Relaxed point defects in Mg4Se3S (R3m)

Each is one defect in a periodic cell, named by the atoms that it adds and removes. Nearby atoms may have rearranged, and its site needn't be the most stable one. Unless it was free, the lattice is the bulk crystal's, which may come from another functional.

N in place of one Se atom (Mg28NS7Se20, charge +2, atomic moments summing to 0.6 μB), loosely relaxed in HSE06:
56
Lattice="-10.3502 -3.5854 0 -8.2802 7.1708 0 -2.07 -1.1951 -13.5403" pbc="T T T"
Mg -10.392 -1.192 -13.469
Mg -6.226 -1.249 -13.519
Mg -16.627 2.343 -13.471
Mg -12.452 2.373 -13.487
Mg -8.267 2.384 -13.468
Mg -14.524 -1.158 -13.406
Mg -10.39 5.983 -12.905
S -8.281 -0.024 -12.827
S -14.536 3.54 -12.843
S -10.363 3.578 -12.761
S -10.378 -3.58 -12.7
S -16.606 0.007 -12.672
S -12.434 -0.008 -12.729
S -4.191 0.012 -12.727
Mg -8.252 -0.009 -10.376
Mg -14.498 3.522 -10.424
Mg -12.411 -0.108 -10.268
Mg -10.304 3.546 -10.287
Mg -10.34 -3.57 -10.22
Mg -16.633 0.081 -10.203
Mg -4.186 0.078 -10.244
Se -12.43 4.778 -9.558
Se -8.211 -2.388 -9.461
Se -10.335 1.16 -9.487
Se -14.443 1.172 -9.438
Se -6.257 1.25 -9.4
Se -12.424 -2.479 -9.232
Se -8.366 4.841 -9.224
Mg -13.08 4.415 -7.196
Mg -10.214 1.37 -6.966
Mg -8.218 -2.291 -6.91
Mg -14.255 1.025 -6.905
Mg -6.178 1.332 -6.86
Mg -12.235 -2.637 -6.603
Mg -8.298 5.069 -6.598
Se -16.284 2.418 -6.194
Se -10.283 -1.043 -6.138
Se -14.337 -1.321 -5.926
Se -6.152 -1.084 -5.949
Se -12.305 2.436 -5.912
Se -8.229 2.582 -5.943
N -9.493 6.429 -5.422
Se -10.527 -3.687 -4.028
Mg -10.79 5.692 -3.898
Mg -16.405 2.163 -3.692
Mg -10.516 -0.935 -3.63
Mg -6.309 -1.223 -3.378
Mg -8.339 2.323 -3.408
Mg -4.21 2.334 -3.389
Mg -12.516 2.384 -3.316
Se -4.149 -0.085 -2.584
Se -10.389 3.597 -2.558
Se -8.415 -0.086 -2.512
Se -12.527 -0.015 -2.453
Se -6.28 3.538 -2.508
Se -14.648 3.553 -2.514

N in place of one Se atom (Mg28NS7Se20, charge +1), relaxed in HSE06:
56
Lattice="-10.3502 -3.5854 0 -8.2802 7.1708 0 -2.07 -1.1951 -13.5403" pbc="T T T"
Mg -14.523 -1.166 -13.455
Mg -10.39 -1.196 -13.498
Mg -6.241 -1.247 -13.536
Mg -16.62 2.34 -13.497
Mg -12.463 2.358 -13.508
Mg -8.275 2.384 -13.511
Mg -2.124 -1.19 -13.002
S -8.291 -0.018 -12.82
S -14.537 3.542 -12.828
S -10.373 3.58 -12.781
S -10.385 -3.59 -12.725
S -16.608 -0.002 -12.692
S -12.434 -0.024 -12.734
S -4.199 0.011 -12.732
Mg -8.257 -0.007 -10.369
Mg -14.505 3.525 -10.403
Mg -12.398 -0.119 -10.272
Mg -10.301 3.591 -10.303
Mg -10.359 -3.583 -10.233
Mg -16.641 0.078 -10.217
Mg -4.161 0.086 -10.245
Se -8.231 -2.391 -9.459
Se -14.44 1.157 -9.46
Se -10.336 1.197 -9.513
Se -12.438 4.79 -9.526
Se -6.249 1.247 -9.402
Se -12.414 -2.472 -9.214
Se -8.355 4.842 -9.211
Mg -13.042 4.472 -7.135
Mg -10.207 1.394 -6.978
Mg -8.263 -2.312 -6.883
Mg -14.27 1.017 -6.914
Mg -6.184 1.35 -6.846
Mg -12.172 -2.674 -6.521
Mg -8.329 5.15 -6.521
Se -10.286 -0.987 -6.164
Se -16.271 2.407 -6.199
Se -6.201 -1.066 -5.95
Se -8.228 2.615 -5.951
Se -14.325 -1.332 -5.942
Se -12.317 2.426 -5.94
N -9.534 6.421 -5.398
Se -10.563 -3.721 -3.814
Mg -10.661 5.752 -3.801
Mg -10.442 -1.099 -3.655
Mg -16.51 2.255 -3.691
Mg -6.302 -1.237 -3.376
Mg -8.338 2.336 -3.414
Mg -4.194 2.329 -3.398
Mg -12.512 2.335 -3.346
Se -4.177 -0.087 -2.573
Se -10.417 3.548 -2.552
Se -12.468 -0.067 -2.492
Se -8.397 -0.078 -2.527
Se -14.631 3.53 -2.529
Se -6.264 3.562 -2.541

N in place of one Se atom (Mg28NS7Se20, atomic moments summing to 0.6 μB), relaxed in HSE06:
56
Lattice="-10.3502 -3.5854 0 -8.2802 7.1708 0 -2.07 -1.1951 -13.5403" pbc="T T T"
Mg -14.503 -1.181 -13.496
Mg -10.357 -1.192 -13.528
Mg -16.555 2.403 -13.499
Mg -12.415 2.407 -13.534
Mg -8.275 2.388 -13.514
S -10.375 -3.591 -12.819
S -12.421 0.006 -12.775
S -8.259 -0.016 -12.82
S -4.144 -0.001 -12.798
S -14.47 3.594 -12.76
S -10.345 3.588 -12.769
S -16.576 0.021 -12.743
Mg -10.356 -3.594 -10.372
Mg -8.273 -0.004 -10.364
Mg -16.605 0.047 -10.283
Mg -12.425 -0.028 -10.315
Mg -4.16 -0.008 -10.346
Mg -14.44 3.612 -10.296
Mg -10.361 3.608 -10.309
Se -8.273 -2.392 -9.463
Se -10.348 1.188 -9.452
Se -12.423 -2.441 -9.418
Se -14.482 1.204 -9.431
Se -6.223 1.226 -9.441
Se -12.384 4.827 -9.325
Se -8.329 4.837 -9.332
Mg -12.383 -2.8 -6.867
Mg -8.209 -2.403 -6.887
Mg -10.405 1.149 -6.877
Mg -14.445 1.176 -6.868
Mg -6.259 1.314 -6.868
Mg -12.184 5.047 -6.715
Mg -8.537 5.068 -6.733
Se -14.373 -1.303 -6.017
Se -10.39 -1.324 -6.029
Se -6.174 -1.105 -5.999
Se -16.573 2.363 -5.993
Se -12.396 2.513 -5.993
Se -8.397 2.535 -6.009
N -10.379 5.94 -5.962
Mg -10.345 5.902 -3.814
Mg -10.362 -1.233 -3.444
Mg -6.207 -1.177 -3.429
Mg -16.554 2.386 -3.418
Mg -12.416 2.395 -3.42
Mg -8.297 2.399 -3.435
Mg -4.117 2.357 -3.435
Se -10.416 -3.649 -2.637
Se -4.054 -0.059 -2.639
Se -8.297 0.001 -2.564
Se -10.35 3.633 -2.583
Se -6.19 3.564 -2.552
Se -12.413 0.005 -2.532
Se -14.489 3.6 -2.53
Mg -4.113 -0.023 -0.041
Mg -8.31 7.151 -0.038

N in place of one Se atom (Mg28NS7Se20, charge -1), relaxed in HSE06:
56
Lattice="-10.3502 -3.5854 0 -8.2802 7.1708 0 -2.07 -1.1951 -13.5403" pbc="T T T"
Mg -14.496 -1.184 -13.509
Mg -10.355 -1.197 -13.529
Mg -16.561 2.402 -13.508
Mg -8.278 2.388 -13.525
S -10.376 -3.592 -12.798
S -16.573 0.014 -12.755
S -12.418 0.012 -12.78
S -8.26 -0.016 -12.817
S -4.136 0.003 -12.79
S -14.475 3.592 -12.773
S -10.349 3.587 -12.789
Mg -8.27 -0.008 -10.353
Mg -10.382 -3.601 -10.328
Mg -16.605 0.034 -10.284
Mg -12.422 -0.044 -10.303
Mg -4.119 -0.006 -10.324
Mg -14.437 3.614 -10.3
Mg -10.357 3.611 -10.323
Se -8.277 -2.399 -9.459
Se -10.346 1.19 -9.46
Se -12.42 -2.423 -9.352
Se -14.486 1.202 -9.444
Se -6.211 1.206 -9.449
Se -12.383 4.813 -9.348
Se -8.321 4.805 -9.348
Mg -8.225 -2.404 -6.861
Mg -14.486 1.198 -6.857
Mg -10.392 1.155 -6.862
Mg -6.227 1.253 -6.853
Mg -12.412 -2.874 -6.697
Mg -12.002 5.036 -6.693
Mg -8.704 5.018 -6.696
Se -10.384 -1.279 -6.028
Se -14.406 -1.242 -6.024
Se -6.121 -1.177 -6.027
Se -16.639 2.348 -6.023
Se -12.414 2.491 -6.02
Se -8.341 2.468 -6.027
N -10.35 5.978 -6.008
Mg -10.349 5.977 -3.984
Mg -10.354 -1.224 -3.466
Mg -6.187 -1.174 -3.466
Mg -16.575 2.398 -3.462
Mg -12.406 2.409 -3.458
Mg -8.313 2.403 -3.465
Mg -4.134 2.368 -3.463
Se -10.422 -3.634 -2.632
Se -8.285 0 -2.559
Se -4.056 -0.042 -2.628
Se -6.206 3.575 -2.553
Se -10.354 3.678 -2.619
Se -12.416 0.014 -2.54
Se -14.499 3.597 -2.539
Mg -4.109 -0.015 -0.051
Mg -8.304 7.156 -0.054
Mg -10.348 3.605 -0.038

N in place of one Se atom (Mg28NS7Se20, charge +3), loosely relaxed in HSE06:
56
Lattice="-10.3502 -3.5854 0 -8.2802 7.1708 0 -2.07 -1.1951 -13.5403" pbc="T T T"
Mg -8.377 2.365 -13.52
Mg -10.566 -1.237 -13.38
Mg -16.664 2.329 -13.411
Mg -6.277 -1.201 -13.038
S -10.486 -3.665 -12.764
S -8.394 -0.055 -12.837
S -12.586 0.033 -12.762
S -4.217 0.021 -12.843
S -14.559 3.574 -12.8
S -10.421 3.569 -12.806
S -16.71 -0.034 -12.696
Mg -8.42 -0.027 -10.369
Mg -4.145 -0.013 -10.384
Mg -10.458 3.521 -10.395
Mg -10.486 -3.71 -10.323
Mg -16.762 -0.081 -10.286
Mg -12.588 -0.055 -10.315
Mg -14.488 3.533 -10.341
Se -8.358 -2.459 -9.574
Se -10.473 1.146 -9.49
Se -12.482 -2.449 -9.362
Se -6.283 1.082 -9.432
Se -14.68 1.181 -9.434
Se -12.443 4.798 -9.391
Se -8.497 4.728 -8.992
Mg -10.91 4.739 -7.3
Mg -8.943 -2.76 -7.181
Mg -10.258 1.047 -6.952
Mg -14.094 1.651 -7.002
Mg -6.891 4.027 -6.975
Mg -5.92 1.002 -6.911
Mg -12.699 -2.547 -6.785
Se -14.594 -0.786 -6.241
Se -11.992 2.673 -6.075
Se -10.564 -1.304 -5.993
Se -8.057 1.995 -5.96
N -2.722 -0.851 -5.949
Se -16.281 2.508 -5.9
Se -4.527 -0.911 -5.512
Mg -10.303 5.962 -3.964
Mg -4.273 2.749 -3.694
Mg -12.349 2.472 -3.515
Mg -10.507 -1.2 -3.42
Se -4.378 0.104 -3.373
Mg -8.339 2.4 -3.418
Mg -16.638 2.458 -3.333
Se -10.529 -3.604 -2.651
Mg -6.461 -1.248 -2.71
Se -10.363 3.757 -2.652
Se -12.543 0.08 -2.595
Se -14.481 3.505 -2.456
Se -6.31 3.633 -2.539
Se -8.516 0.051 -2.421
Mg -8.4 7.113 -0.054
Mg -12.564 0.048 0
Mg -10.407 3.596 -0.05
